Relaxed crystal structures

ZrNi4Si2 (P42/mnm), relaxed in r2SCAN:
{"group": "P4_2/mnm", "cell": {"a": 6.92, "c": 3.645}, "sites": [["Zr", "2a", 0, 0, 0], ["Ni", "8i", 0.1578, 0.5886, 0], ["Si", "4f", 0.2806, 0.2806, 0]]}

Zr8Ni32Si16C (C2/m), no spin, relaxed in r2SCAN:
{"group": "I2/m", "cell": {"a": 9.995, "b": 14.433, "c": 9.827, "beta": 90.1}, "sites": [["C", "2a", 0, 0, 0], ["Zr", "4i", 0.7453, 0, 0.2487], ["Zr", "8j", 0.2545, 0.128, 0.2545], ["Zr", "4f", 0.75, 0.25, 0.25], ["Ni", "4i", 0.1586, 0, 0.069], ["Ni", "4i", 0.6237, 0, 0.5349], ["Ni", "4i", 0.1246, 0, 0.4755], ["Ni", "4i", 0.6118, 0, 0.966], ["Si", "4i", 0.0318, 0, 0.2701], ["Si", "4i", 0.5308, 0, 0.7485], ["Ni", "8j", 0.9566, 0.1106, 0.1178], ["Ni", "8j", 0.4666, 0.1256, 0.6222], ["Ni", "8j", 0.5314, 0.1287, 0.1255], ["Ni", "8j", 0.0401, 0.1279, 0.6241], ["Si", "8j", 0.2623, 0.1268, 0.9699], ["Si", "8j", 0.7463, 0.1258, 0.4664], ["Ni", "8j", 0.124, 0.2464, 0.0315], ["Ni", "8j", 0.1231, 0.2467, 0.4588], ["Si", "8j", 0.0274, 0.2451, 0.2406]]}

UNi4As2 (P42/mnm), relaxed in r2SCAN:
{"group": "P4_2/mnm", "cell": {"a": 7.21, "c": 3.779}, "sites": [["U", "2a", 0, 0, 0], ["Ni", "8i", 0.1529, 0.5899, 0], ["As", "4f", 0.2815, 0.2815, 0]]}

UNi4As2 (P42/mnm), no spin, relaxed in r2SCAN:
{"group": "P4_2/mnm", "cell": {"a": 7.094, "c": 3.831}, "sites": [["U", "2a", 0, 0, 0], ["Ni", "8i", 0.1515, 0.5935, 0], ["As", "4f", 0.2815, 0.2815, 0]]}

ZrNi4As2 (P42/mnm), relaxed in LDA:
{"group": "P4_2/mnm", "cell": {"a": 6.927, "c": 3.678}, "sites": [["Zr", "2a", 0, 0, 0], ["Ni", "8i", 0.1551, 0.5904, 0], ["As", "4f", 0.2831, 0.2831, 0]]}

ZrNi4Sb2 (P42/mnm), relaxed in LDA:
{"group": "P4_2/mnm", "cell": {"a": 7.121, "c": 4.016}, "sites": [["Zr", "2a", 0, 0, 0], ["Ni", "8i", 0.1342, 0.6036, 0], ["Sb", "4f", 0.2867, 0.2867, 0]]}

ZrNi4Ge2 (P42/mnm), relaxed in LDA:
{"group": "P4_2/mnm", "cell": {"a": 6.896, "c": 3.717}, "sites": [["Zr", "2a", 0, 0, 0], ["Ni", "8i", 0.1497, 0.5933, 0], ["Ge", "4f", 0.2843, 0.2843, 0]]}
